Relaxed structures from a DFT study of B substituting for Si at the (211) twin boundary in C11b MoSi2

They can include metastable forms and reference structures, such as a clean host or a free molecule. Learned potentials proposed many of the starting structures, and made any amorphous part.

A periodic cell (BMo54Si107), relaxed in r2SCAN with the first 27 atoms held:
162
Lattice="9.3072 3.9741 0 -2.8638 7.9482 0 0 0 25.7905" pbc="T T T"
Si 2.416 1.408 0
Mo 4.375 2.888 0
Si -0.39 4.099 0
Si 6.769 4.099 0
Si 4.564 5.382 0
Mo -0.637 6.862 0
Mo 6.523 6.862 0
Si 1.757 8.073 0
Si 6.712 9.357 0
Si 1.405 5.664 1.226
Si 8.564 5.664 1.226
Si 3.553 9.638 1.226
Mo 1.447 3.079 1.564
Mo 3.594 7.053 1.564
Mo 5.742 11.027 1.564
Si 3.587 4.451 1.991
Si -1.425 8.425 1.991
Si 5.735 8.425 1.991
Si 3.587 4.451 23.8
Si -1.425 8.425 23.8
Si 5.735 8.425 23.8
Mo 1.447 3.079 24.226
Mo 3.594 7.053 24.226
Mo 5.742 11.027 24.226
Si 1.405 5.664 24.564
Si 8.564 5.664 24.564
Si 3.553 9.638 24.564
Si 3.615 1.919 2.449
Si -1.396 5.893 2.448
Si 5.763 5.893 2.448
Mo 5.721 3.32 2.945
Mo 0.709 7.294 2.944
Mo 7.869 7.294 2.944
Si 0.695 4.713 3.426
Si 7.855 4.712 3.426
Si 2.842 8.685 3.43
Si 0.727 2.183 3.849
Si 5.022 10.132 3.849
Si 2.874 6.157 3.851
Mo 2.868 3.579 4.331
Mo -2.144 7.552 4.33
Mo 5.017 7.552 4.331
Si 5.01 4.988 4.832
Si -0.001 8.961 4.835
Si 7.157 8.964 4.832
Si 5.024 2.447 5.257
Si 0.015 6.424 5.258
Si 7.172 6.422 5.256
Mo 0.008 3.841 5.75
Mo 7.167 3.842 5.752
Mo 2.154 7.815 5.755
Si 0.005 1.262 6.223
Si 2.146 5.243 6.228
Si 4.299 9.211 6.219
Si 2.157 2.703 6.68
Si 4.3 6.679 6.684
Si 6.452 10.655 6.692
Mo 4.299 4.099 7.143
Mo -0.713 8.073 7.147
Mo 6.448 8.073 7.145
Si -0.723 5.496 7.631
Si 6.449 5.492 7.649
Si 1.43 9.463 7.647
Si -0.698 2.955 8.072
Si 6.456 2.953 8.072
Si 1.425 6.913 8.131
Mo 1.428 4.383 8.57
Mo 8.596 4.366 8.569
Mo 3.587 8.339 8.562
Si 3.583 5.76 9.041
Si 1.422 1.778 9.059
Si 5.74 9.736 9.057
Si 3.598 3.227 9.465
Si -1.296 7.163 9.515
Si 5.766 7.21 9.476
Mo -1.385 4.643 9.943
Mo 0.732 8.596 9.947
Mo 5.736 4.622 9.959
B 0.74 5.941 10.193
Si 7.854 6.027 10.449
Si 2.834 9.991 10.451
Si 7.883 3.489 10.906
Si 0.697 3.569 10.905
Si 2.808 7.442 10.87
Mo 0.712 0.88 11.329
Mo 2.807 4.886 11.3
Mo 5.001 8.831 11.331
Si 2.874 2.287 11.647
Si -2.095 6.246 11.664
Si 5.019 6.26 11.663
Si 4.669 3.856 12.841
Si 1.839 6.542 12.848
Si -0.261 2.561 12.873
Mo -0.094 5.052 12.916
Mo 7.078 5.058 12.891
Si -0.331 7.809 12.888
Si 6.837 7.816 12.902
Mo 2.063 9.037 12.885
Si 4.021 10.51 12.89
Si 2.895 2.285 14.108
Si -2.122 6.252 14.126
Si 5.039 6.255 14.114
Mo 2.848 4.872 14.443
Mo 0.7 0.892 14.456
Mo 4.997 8.842 14.457
Si 0.703 3.5 14.869
Si 7.865 3.498 14.878
Si 2.847 7.467 14.853
Si 0.678 6.027 15.328
Si 7.839 6.028 15.334
Si 2.827 10 15.332
Mo -1.428 4.624 15.845
Mo 5.735 4.629 15.841
Mo 0.721 8.601 15.833
Si 3.6 3.238 16.305
Si -1.41 7.207 16.316
Si 5.747 7.207 16.314
Si 1.421 1.79 16.732
Si 3.568 5.764 16.727
Si 5.718 9.736 16.737
Mo 1.429 4.368 17.22
Mo 8.589 4.367 17.224
Mo 3.574 8.342 17.219
Si -0.712 2.956 17.718
Si 6.446 2.957 17.717
Si 1.436 6.932 17.714
Si -0.725 5.496 18.145
Si 6.434 5.497 18.143
Si 1.421 9.472 18.14
Mo 4.29 4.102 18.643
Mo -0.72 8.077 18.644
Mo 6.438 8.076 18.647
Si 2.148 2.708 19.103
Si 4.294 6.681 19.103
Si 6.443 10.655 19.105
Si -0.003 1.266 19.572
Si 2.144 5.24 19.569
Si 4.291 9.214 19.569
Mo 0.001 3.845 20.037
Mo 7.16 3.845 20.038
Mo 2.148 7.819 20.036
Si 5.018 2.451 20.533
Si 0.007 6.426 20.534
Si 7.166 6.425 20.534
Si 5.004 4.99 20.957
Si -0.007 8.965 20.958
Si 7.153 8.964 20.959
Mo 2.864 3.58 21.459
Mo -2.148 7.554 21.459
Mo 5.011 7.554 21.459
Si 0.723 2.185 21.942
Si 2.871 6.159 21.941
Si 5.018 10.133 21.942
Si 0.692 4.714 22.364
Si 7.851 4.713 22.364
Si 2.84 8.688 22.364
Mo 5.719 3.321 22.845
Mo 0.707 7.295 22.845
Mo 7.866 7.295 22.845
Si 3.614 1.92 23.342
Si -1.398 5.894 23.343
Si 5.761 5.894 23.342

A slab (BMo54Si107), relaxed in r2SCAN with the first 27 atoms held:
162
Lattice="9.3072 3.9741 0 -2.8638 7.9482 0 0 0 37.88" pbc="T T F"
Si 3.594 4.459 16.245
Si -1.418 8.433 16.245
Si 5.742 8.433 16.245
Mo 1.453 3.088 16.674
Mo 3.601 7.062 16.674
Mo 5.749 11.036 16.674
Si 1.408 5.668 17.004
Si 8.568 5.668 17.004
Si 3.556 9.642 17.004
Si 2.414 1.414 18.241
Mo 4.373 2.893 18.238
Si -0.395 4.103 18.222
Si 6.764 4.103 18.222
Si 4.562 5.388 18.241
Mo -0.639 6.867 18.238
Mo 6.521 6.867 18.238
Si 1.752 8.077 18.222
Si 6.71 9.362 18.241
Si 1.387 5.667 19.472
Si 8.547 5.667 19.472
Si 3.535 9.641 19.472
Mo 1.431 3.083 19.799
Mo 3.579 7.056 19.799
Mo 5.727 11.031 19.799
Si 3.576 4.454 20.228
Si -1.435 8.428 20.228
Si 5.724 8.428 20.228
Si 2.681 2.358 6.5
Si 4.829 6.332 6.5
Si 6.977 10.306 6.5
Mo 0.689 0.852 6.986
Mo 2.836 4.826 6.986
Mo 4.984 8.8 6.986
Si 0.676 3.492 7.382
Si 7.836 3.492 7.382
Si 2.824 7.466 7.382
Si 0.741 5.976 7.827
Si 7.901 5.976 7.827
Si 2.889 9.95 7.827
Mo -1.43 4.635 8.3
Mo 5.729 4.635 8.3
Mo 0.718 8.609 8.3
Si 3.605 3.22 8.678
Si -1.407 7.194 8.678
Si 5.753 7.194 8.678
Si 1.425 1.798 9.207
Si 3.572 5.772 9.207
Si 5.72 9.746 9.207
Mo 1.432 4.366 9.721
Mo 8.591 4.366 9.721
Mo 3.58 8.34 9.721
Si -0.712 2.965 10.15
Si 6.447 2.965 10.15
Si 1.435 6.939 10.15
Si -0.715 5.507 10.583
Si 6.444 5.507 10.583
Si 1.433 9.481 10.583
Mo 4.306 4.109 11.09
Mo -0.705 8.083 11.09
Mo 6.454 8.084 11.09
Si 2.161 2.71 11.556
Si 4.308 6.684 11.556
Si 6.456 10.658 11.556
Si 0.007 1.279 12.024
Si 2.155 5.253 12.024
Si 4.303 9.227 12.024
Mo 0.007 3.852 12.501
Mo 7.167 3.852 12.501
Mo 2.155 7.826 12.501
Si 5.029 2.456 12.981
Si 0.017 6.43 12.981
Si 7.176 6.43 12.981
Si 5.014 4.998 13.399
Si 0.002 8.972 13.399
Si 7.162 8.972 13.399
Mo 2.875 3.588 13.91
Mo -2.136 7.562 13.91
Mo 5.023 7.562 13.91
Si 0.732 2.192 14.389
Si 2.88 6.166 14.389
Si 5.028 10.14 14.389
Si 0.699 4.723 14.807
Si 7.858 4.723 14.807
Si 2.847 8.697 14.807
Mo 5.726 3.33 15.302
Mo 0.714 7.305 15.302
Mo 7.873 7.304 15.302
Si 3.619 1.927 15.787
Si -1.393 5.901 15.787
Si 5.767 5.901 15.787
Si 3.603 1.924 20.683
Si -1.41 5.898 20.683
Si 5.75 5.898 20.683
Mo 5.707 3.325 21.186
Mo 0.696 7.299 21.185
Mo 7.854 7.299 21.185
Si 0.678 4.716 21.663
Si 7.838 4.716 21.665
Si 2.827 8.691 21.665
Si 0.711 2.186 22.082
Si 2.86 6.161 22.083
Si 5.007 10.135 22.083
Mo 2.852 3.582 22.565
Mo -2.16 7.557 22.566
Mo 4.998 7.556 22.565
Si 4.991 4.994 23.07
Si -0.019 8.967 23.068
Si 7.138 8.969 23.069
Si 5.008 2.453 23.492
Si -0.003 6.429 23.486
Si 7.155 6.429 23.49
Mo -0.009 3.849 23.988
Mo 7.148 3.849 23.991
Mo 2.14 7.825 23.99
Si -0.013 1.269 24.459
Si 2.136 5.243 24.453
Si 4.284 9.218 24.455
Si 2.137 2.7 24.912
Si 4.283 6.682 24.924
Si 6.426 10.659 24.926
Mo 4.277 4.101 25.382
Mo -0.731 8.079 25.378
Mo 6.425 8.08 25.377
Si -0.737 5.505 25.84
Si 6.43 5.504 25.856
Si 1.416 9.477 25.875
Si -0.728 2.959 26.321
Si 6.434 2.962 26.329
Si 1.431 6.945 26.314
Mo 1.425 4.36 26.79
Mo 8.578 4.365 26.801
Mo 3.569 8.331 26.808
Si 1.424 1.782 27.303
Si 3.563 5.755 27.295
Si 5.705 9.738 27.304
Si 3.554 3.219 27.738
Si -1.466 7.208 27.741
Si 5.713 7.189 27.734
Mo -1.455 4.624 28.158
Mo 5.706 4.618 28.169
Mo 0.684 8.577 28.189
Si 0.614 5.982 28.528
Si 7.839 6.026 28.683
Si 2.833 10.002 28.691
Si 0.711 3.46 29.185
Si 7.879 3.477 29.222
Si 3.025 7.464 29.185
Mo 0.689 0.936 29.585
Mo 2.828 4.916 29.568
Mo 5.032 8.88 29.593
Si 2.873 2.31 30.053
Si -2.111 6.249 30.071
Si 5.042 6.229 30.086
B 1.464 6.751 30.258
Si 4.93 3.736 30.511
Si 7.123 7.729 30.505
Si -0.178 7.876 30.739
Mo -0.001 5.104 30.853
Mo 7.113 5.082 30.913
Mo 2.09 9.051 30.858
Si -0.19 2.645 31.401
Si 4.075 10.537 31.407

A slab (BMo54Si107), relaxed in r2SCAN with the first 27 atoms held:
162
Lattice="9.3072 3.9741 0 -2.8638 7.9482 0 0 0 37.88" pbc="T T F"
Si 3.594 4.459 16.245
Si -1.418 8.433 16.245
Si 5.742 8.433 16.245
Mo 1.453 3.088 16.674
Mo 3.601 7.062 16.674
Mo 5.749 11.036 16.674
Si 1.408 5.668 17.004
Si 8.568 5.668 17.004
Si 3.556 9.642 17.004
Si 2.414 1.414 18.241
Mo 4.373 2.893 18.238
Si -0.395 4.103 18.222
Si 6.764 4.103 18.222
Si 4.562 5.388 18.241
Mo -0.639 6.867 18.238
Mo 6.521 6.867 18.238
Si 1.752 8.077 18.222
Si 6.71 9.362 18.241
Si 1.387 5.667 19.472
Si 8.547 5.667 19.472
Si 3.535 9.641 19.472
Mo 1.431 3.083 19.799
Mo 3.579 7.056 19.799
Mo 5.727 11.031 19.799
Si 3.576 4.454 20.228
Si -1.435 8.428 20.228
Si 5.724 8.428 20.228
Si 2.682 2.358 6.5
Si 4.83 6.332 6.5
Si 6.978 10.307 6.5
Mo 0.689 0.852 6.986
Mo 2.837 4.826 6.986
Mo 4.985 8.8 6.986
Si 0.677 3.493 7.382
Si 7.837 3.493 7.382
Si 2.825 7.467 7.382
Si 0.742 5.977 7.827
Si 7.902 5.977 7.827
Si 2.89 9.951 7.827
Mo -1.43 4.635 8.3
Mo 5.73 4.635 8.3
Mo 0.718 8.609 8.3
Si 3.606 3.22 8.678
Si -1.406 7.194 8.678
Si 5.753 7.194 8.678
Si 1.425 1.798 9.207
Si 3.573 5.772 9.207
Si 5.721 9.746 9.207
Mo 1.433 4.366 9.72
Mo 8.592 4.366 9.72
Mo 3.581 8.34 9.72
Si -0.712 2.966 10.15
Si 6.448 2.965 10.15
Si 1.436 6.94 10.15
Si -0.714 5.508 10.583
Si 6.445 5.508 10.583
Si 1.434 9.482 10.583
Mo 4.307 4.11 11.089
Mo -0.704 8.084 11.089
Mo 6.455 8.084 11.089
Si 2.161 2.71 11.556
Si 4.309 6.684 11.556
Si 6.457 10.659 11.556
Si 0.007 1.279 12.024
Si 2.155 5.253 12.024
Si 4.303 9.227 12.024
Mo 0.008 3.852 12.501
Mo 7.167 3.852 12.501
Mo 2.156 7.826 12.501
Si 5.029 2.456 12.981
Si 0.018 6.43 12.981
Si 7.177 6.431 12.981
Si 5.014 4.998 13.399
Si 0.003 8.972 13.399
Si 7.162 8.972 13.399
Mo 2.876 3.588 13.909
Mo -2.136 7.562 13.909
Mo 5.024 7.562 13.909
Si 0.733 2.193 14.389
Si 2.881 6.167 14.389
Si 5.029 10.141 14.389
Si 0.699 4.723 14.807
Si 7.859 4.723 14.807
Si 2.847 8.697 14.807
Mo 5.726 3.331 15.302
Mo 0.714 7.305 15.302
Mo 7.874 7.305 15.302
Si 3.62 1.927 15.788
Si -1.392 5.901 15.788
Si 5.768 5.901 15.788
Si 3.602 1.924 20.686
Si -1.409 5.898 20.686
Si 5.75 5.898 20.686
Mo 5.707 3.325 21.182
Mo 0.696 7.299 21.182
Mo 7.856 7.299 21.182
Si 0.68 4.717 21.666
Si 7.839 4.717 21.666
Si 2.827 8.69 21.666
Si 0.713 2.187 22.085
Si 2.861 6.16 22.085
Si 5.009 10.135 22.084
Mo 2.852 3.582 22.563
Mo -2.159 7.556 22.562
Mo 5.001 7.556 22.562
Si 4.992 4.995 23.072
Si -0.02 8.97 23.072
Si 7.14 8.969 23.071
Si 5.009 2.454 23.488
Si -0.002 6.428 23.49
Si 7.157 6.427 23.489
Mo -0.009 3.849 23.987
Mo 7.151 3.849 23.986
Mo 2.138 7.822 23.985
Si -0.011 1.271 24.459
Si 2.135 5.245 24.46
Si 4.284 9.219 24.456
Si 2.133 2.711 24.933
Si 4.282 6.68 24.925
Si 6.431 10.655 24.925
Mo 4.279 4.105 25.375
Mo -0.733 8.079 25.373
Mo 6.429 8.077 25.375
Si 1.424 9.48 25.846
Si -0.724 5.503 25.857
Si 6.433 5.504 25.857
Si -0.726 2.958 26.328
Si 6.433 2.961 26.325
Si 1.419 6.933 26.333
Mo 1.417 4.359 26.8
Mo 8.585 4.361 26.797
Mo 3.572 8.335 26.787
Si 1.412 1.781 27.304
Si 3.553 5.755 27.301
Si 5.705 9.732 27.298
Si 3.552 3.22 27.749
Si -1.451 7.187 27.723
Si 5.713 7.189 27.735
Mo -1.45 4.616 28.163
Mo 5.704 4.617 28.16
Mo 0.689 8.588 28.156
Si 7.864 6.016 28.684
Si 0.657 6.072 28.724
Si 2.829 10.003 28.66
Si 0.722 3.472 29.202
Si 7.887 3.468 29.207
Si 2.892 7.442 29.183
Mo 0.745 0.877 29.61
Mo 2.829 4.895 29.577
Mo 4.978 8.865 29.574
Si -2.124 6.249 30.043
Si 2.847 2.193 30.073
Si 5.01 6.227 30.06
B 0.101 7.831 30.255
Si 4.929 3.747 30.499
Si 7.069 7.72 30.494
Mo -0.095 5.073 30.901
Mo 7.113 5.079 30.891
Mo 2.061 9.048 30.855
Si 1.727 6.666 31.25
Si -0.188 2.611 31.362
Si 4.069 10.558 31.371

A slab (BMo54Si107), relaxed in r2SCAN with the first 27 atoms held:
162
Lattice="9.3072 3.9741 0 -2.8638 7.9482 0 0 0 37.88" pbc="T T F"
Si 3.594 4.459 16.245
Si -1.418 8.433 16.245
Si 5.742 8.433 16.245
Mo 1.453 3.088 16.674
Mo 3.601 7.062 16.674
Mo 5.749 11.036 16.674
Si 1.408 5.668 17.004
Si 8.568 5.668 17.004
Si 3.556 9.642 17.004
Si 2.414 1.414 18.241
Mo 4.373 2.893 18.238
Si -0.395 4.103 18.222
Si 6.764 4.103 18.222
Si 4.562 5.388 18.241
Mo -0.639 6.867 18.238
Mo 6.521 6.867 18.238
Si 1.752 8.077 18.222
Si 6.71 9.362 18.241
Si 1.387 5.667 19.472
Si 8.547 5.667 19.472
Si 3.535 9.641 19.472
Mo 1.431 3.083 19.799
Mo 3.579 7.056 19.799
Mo 5.727 11.031 19.799
Si 3.576 4.454 20.228
Si -1.435 8.428 20.228
Si 5.724 8.428 20.228
Si 2.682 2.358 6.5
Si 4.83 6.332 6.5
Si 6.977 10.306 6.5
Mo 0.689 0.852 6.986
Mo 2.837 4.826 6.986
Mo 4.985 8.8 6.986
Si 0.677 3.492 7.382
Si 7.837 3.492 7.382
Si 2.825 7.466 7.382
Si 0.742 5.976 7.827
Si 7.901 5.976 7.827
Si 2.89 9.95 7.827
Mo -1.43 4.635 8.3
Mo 5.73 4.635 8.3
Mo 0.718 8.609 8.3
Si 3.605 3.22 8.678
Si -1.406 7.194 8.678
Si 5.753 7.194 8.678
Si 1.425 1.798 9.207
Si 3.573 5.772 9.207
Si 5.721 9.746 9.207
Mo 1.433 4.365 9.721
Mo 8.592 4.365 9.721
Mo 3.58 8.34 9.721
Si -0.712 2.965 10.15
Si 6.447 2.965 10.15
Si 1.436 6.939 10.15
Si -0.714 5.507 10.584
Si 6.445 5.507 10.584
Si 1.433 9.481 10.584
Mo 4.307 4.109 11.089
Mo -0.705 8.083 11.089
Mo 6.455 8.083 11.089
Si 2.161 2.71 11.557
Si 4.309 6.684 11.557
Si 6.457 10.658 11.557
Si 0.007 1.279 12.024
Si 2.155 5.253 12.024
Si 4.303 9.227 12.024
Mo 0.008 3.852 12.501
Mo 7.167 3.852 12.501
Mo 2.155 7.826 12.501
Si 5.029 2.456 12.981
Si 0.018 6.43 12.981
Si 7.177 6.43 12.981
Si 5.014 4.998 13.4
Si 0.003 8.972 13.4
Si 7.162 8.972 13.4
Mo 2.876 3.588 13.909
Mo -2.136 7.562 13.909
Mo 5.023 7.562 13.909
Si 0.733 2.192 14.389
Si 2.881 6.167 14.39
Si 5.029 10.141 14.39
Si 0.699 4.723 14.807
Si 7.859 4.723 14.807
Si 2.847 8.697 14.807
Mo 5.726 3.331 15.301
Mo 0.715 7.305 15.301
Mo 7.874 7.305 15.301
Si 3.62 1.927 15.789
Si -1.392 5.901 15.789
Si 5.768 5.901 15.789
Si 3.602 1.924 20.688
Si -1.409 5.898 20.686
Si 5.75 5.897 20.687
Mo 5.708 3.325 21.18
Mo 0.695 7.299 21.18
Mo 7.856 7.299 21.18
Si 0.68 4.717 21.667
Si 7.84 4.716 21.665
Si 2.826 8.689 21.67
Si 0.714 2.186 22.085
Si 2.86 6.16 22.087
Si 5.009 10.134 22.085
Mo 2.852 3.582 22.562
Mo -2.158 7.556 22.56
Mo 5.002 7.555 22.561
Si 4.991 4.995 23.072
Si -0.019 8.969 23.075
Si 7.14 8.97 23.071
Si 5.009 2.452 23.487
Si 0.001 6.428 23.492
Si 7.157 6.426 23.488
Mo -0.01 3.847 23.984
Mo 7.15 3.847 23.983
Mo 2.137 7.821 23.986
Si -0.01 1.268 24.457
Si 2.132 5.25 24.466
Si 4.283 9.217 24.457
Si 2.132 2.711 24.933
Si 4.277 6.68 24.927
Si 6.433 10.654 24.928
Mo 4.278 4.104 25.371
Mo -0.734 8.075 25.372
Mo 6.43 8.076 25.373
Si -0.725 5.503 25.848
Si 1.423 9.472 25.842
Si 6.437 5.501 25.853
Si -0.726 2.956 26.321
Si 6.432 2.957 26.322
Si 1.397 6.91 26.4
Mo 1.411 4.374 26.802
Mo 8.586 4.356 26.791
Mo 3.572 8.334 26.786
Si 1.408 1.776 27.289
Si 3.547 5.761 27.292
Si 5.715 9.732 27.297
Si 3.553 3.217 27.728
Si -1.372 7.156 27.745
Si 5.707 7.19 27.727
Mo 0.697 8.611 28.133
Mo -1.434 4.625 28.155
Mo 5.7 4.619 28.154
B 0.604 5.898 28.691
Si 7.853 6.021 28.666
Si 2.827 9.999 28.665
Si 0.729 3.493 29.142
Si 7.878 3.469 29.186
Si 2.81 7.427 29.159
Mo 0.704 0.892 29.578
Mo 2.813 4.899 29.564
Mo 4.98 8.852 29.576
Si -2.162 6.221 30.037
Si 4.997 6.228 30.041
Si 2.846 2.233 30.054
Si 0.009 7.577 30.291
Si 4.919 3.748 30.48
Si 7.11 7.726 30.484
Mo -0.011 5.087 30.811
Mo 7.106 5.08 30.879
Mo 2.08 9.04 30.878
Si -0.175 2.613 31.324
Si 4.072 10.556 31.343
Si 1.993 6.579 31.355
